Relaxed structures: R3m MoS2(0001) on F-43m InP(111)B

7 cells of MoS2(0001) on 4 of InP(111)B, with [1-540] along [10-1]; the film is strained by −1.0% and −1.0% in the plane and +0.9% along its normal. The learned potential PET-MAD placed the film on the substrate, for up to three pairs of terminations. DFT then relaxed up to 6 Å on each side of the interface, with the rest of the substrate held and the rest of the film rigid, and the same atoms of each slab alone.

The interface (28 In, 28 Mo, 28 P and 56 S atoms), relaxed in r2SCAN+rVV10:
140
Lattice="8.3241 0 0 -4.162 7.2089 0 0 0 61.44" pbc="T T F"
P -2.079 6.01 6.734
In -2.077 3.839 8.302
In -3.952 7.098 8.309
In -0.203 7.091 8.309
P 6.247 1.202 8.892
In 2.088 3.614 9.193
P 2.087 1.191 9.483
P -0.014 4.817 9.482
P 4.189 4.822 9.484
In 6.242 1.203 11.672
In 2.081 1.203 12.008
In 0.002 4.806 12.008
In 4.161 4.806 12.009
P 0 2.403 12.768
P 4.162 2.403 12.768
P -2.081 6.007 12.768
P 2.081 6.007 12.768
In 0 2.403 15.317
In 4.162 2.403 15.317
In -2.081 6.007 15.317
In 2.081 6.007 15.317
P 0 0 16.167
P 4.162 0 16.167
P -2.081 3.604 16.167
P 2.081 3.604 16.167
In 0 0 18.715
In 4.162 0 18.715
In -2.081 3.604 18.715
In 2.081 3.604 18.715
P 2.081 1.202 19.565
P 6.243 1.202 19.565
P 0 4.806 19.565
P 4.162 4.806 19.565
In 2.081 1.202 22.114
In 6.243 1.202 22.114
In 0 4.806 22.114
In 4.162 4.806 22.114
P 0 2.403 22.963
P 4.162 2.403 22.963
P -2.081 6.007 22.963
P 2.081 6.007 22.963
In -0.011 2.386 25.508
In 4.151 2.408 25.522
In -2.104 6.018 25.508
In 2.088 6.026 25.508
P 8.318 0.002 26.317
P -2.056 3.624 26.373
P 2.037 3.631 26.363
P -0.009 7.175 26.372
In 8.316 0.003 28.861
In 4.146 0.481 28.877
In 2.479 3.374 28.864
In 5.817 3.371 28.878
P 1.997 1.175 29.947
P 6.303 1.163 29.943
P 4.142 4.888 29.946
S 4.733 0.734 33.04
S -0.602 1.765 33.04
S 2.37 2.801 33.038
S 5.343 3.814 33.04
S -0.014 4.852 33.028
S 2.955 5.886 33.039
S -2.393 6.905 33.039
Mo -0.013 0.046 34.602
Mo 2.955 1.077 34.602
Mo 5.934 2.102 34.603
Mo 0.585 3.138 34.603
Mo 3.558 4.168 34.603
Mo -1.797 5.192 34.604
Mo 1.173 6.227 34.603
S 4.739 0.733 36.167
S -0.605 1.763 36.166
S 2.367 2.796 36.167
S 5.34 3.819 36.168
S -0.013 4.853 36.164
S 2.958 5.885 36.166
S -2.394 6.91 36.166
S 6.527 0.394 39.27
S 1.176 1.423 39.27
S 4.149 2.453 39.27
S -1.202 3.483 39.27
S 1.771 4.513 39.27
S 4.744 5.543 39.27
S -0.608 6.573 39.27
Mo 4.744 0.737 40.833
Mo -0.607 1.767 40.833
Mo 2.366 2.797 40.833
Mo 5.339 3.827 40.833
Mo -0.012 4.857 40.833
Mo 2.961 5.886 40.833
Mo -2.391 6.916 40.833
S 6.528 0.394 42.395
S 1.177 1.424 42.395
S 4.15 2.454 42.395
S -1.201 3.483 42.395
S 1.772 4.513 42.395
S 4.745 5.543 42.395
S -0.606 6.573 42.395
S -0.013 0.05 45.525
S 2.96 1.08 45.525
S 5.933 2.11 45.525
S 0.581 3.14 45.525
S 3.554 4.17 45.525
S -1.797 5.199 45.525
S 1.176 6.229 45.525
Mo 6.528 0.394 47.088
Mo 1.177 1.424 47.088
Mo 4.15 2.454 47.088
Mo -1.201 3.483 47.088
Mo 1.772 4.513 47.088
Mo 4.744 5.543 47.088
Mo -0.607 6.573 47.088
S -0.012 0.051 48.651
S 2.961 1.081 48.651
S 5.934 2.11 48.651
S 0.583 3.14 48.651
S 3.555 4.17 48.651
S -1.796 5.2 48.651
S 1.177 6.23 48.651
S 4.734 0.733 51.687
S -0.618 1.763 51.687
S 2.355 2.793 51.687
S 5.328 3.823 51.687
S -0.023 4.853 51.687
S 2.95 5.883 51.687
S -2.401 6.912 51.687
Mo -0.021 0.046 53.248
Mo 2.952 1.076 53.248
Mo 5.925 2.106 53.248
Mo 0.574 3.135 53.248
Mo 3.546 4.165 53.248
Mo -1.805 5.195 53.248
Mo 1.168 6.225 53.248
S 4.736 0.733 54.81
S -0.616 1.763 54.81
S 2.357 2.793 54.81
S 5.33 3.823 54.81
S -0.021 4.853 54.81
S 2.952 5.882 54.81
S -2.399 6.912 54.81

The strained slab of R3m MoS2(0001) alone (28 Mo and 56 S atoms), relaxed in r2SCAN+rVV10:
84
Lattice="8.3241 0 0 -4.162 7.2089 0 0 0 35.84" pbc="T T F"
S 4.743 0.736 7.066
S -0.608 1.766 7.066
S 2.365 2.795 7.066
S 5.338 3.825 7.066
S -0.013 4.855 7.067
S 2.959 5.885 7.066
S -2.392 6.915 7.066
Mo -0.015 0.048 8.628
Mo 2.958 1.078 8.628
Mo 5.931 2.108 8.628
Mo 0.58 3.138 8.628
Mo 3.552 4.167 8.628
Mo -1.799 5.197 8.628
Mo 1.174 6.227 8.628
S 4.742 0.736 10.189
S -0.609 1.766 10.189
S 2.363 2.796 10.189
S 5.336 3.825 10.189
S -0.015 4.855 10.189
S 2.959 5.885 10.189
S -2.393 6.915 10.189
S 6.528 0.396 13.233
S 1.177 1.426 13.233
S 4.149 2.456 13.233
S -1.202 3.486 13.233
S 1.771 4.515 13.233
S 4.744 5.545 13.233
S -0.607 6.575 13.233
Mo 4.745 0.74 14.796
Mo -0.606 1.77 14.796
Mo 2.367 2.799 14.796
Mo 5.34 3.829 14.796
Mo -0.012 4.859 14.796
Mo 2.961 5.889 14.796
Mo -2.39 6.919 14.796
S 6.529 0.397 16.358
S 1.178 1.426 16.358
S 4.151 2.456 16.358
S -1.2 3.486 16.358
S 1.772 4.516 16.358
S 4.745 5.546 16.358
S -0.606 6.575 16.358
S -0.013 0.053 19.489
S 2.96 1.083 19.489
S 5.933 2.112 19.489
S 0.582 3.142 19.489
S 3.555 4.172 19.489
S -1.796 5.202 19.489
S 1.177 6.232 19.489
Mo 6.529 0.396 21.052
Mo 1.177 1.426 21.052
Mo 4.15 2.456 21.052
Mo -1.201 3.486 21.052
Mo 1.772 4.516 21.052
Mo 4.745 5.546 21.052
Mo -0.606 6.575 21.052
S -0.011 0.053 22.614
S 2.961 1.083 22.614
S 5.934 2.113 22.614
S 0.583 3.143 22.614
S 3.556 4.173 22.614
S -1.795 5.202 22.614
S 1.178 6.232 22.614
S 4.734 0.736 25.65
S -0.617 1.766 25.65
S 2.356 2.796 25.65
S 5.329 3.825 25.65
S -0.022 4.855 25.65
S 2.95 5.885 25.65
S -2.401 6.915 25.65
Mo -0.02 0.048 27.211
Mo 2.952 1.078 27.211
Mo 5.925 2.108 27.211
Mo 0.574 3.138 27.211
Mo 3.547 4.168 27.211
Mo -1.804 5.197 27.211
Mo 1.169 6.227 27.211
S 4.736 0.736 28.774
S -0.615 1.766 28.774
S 2.358 2.795 28.774
S 5.331 3.825 28.774
S -0.02 4.855 28.774
S 2.952 5.885 28.774
S -2.399 6.915 28.774
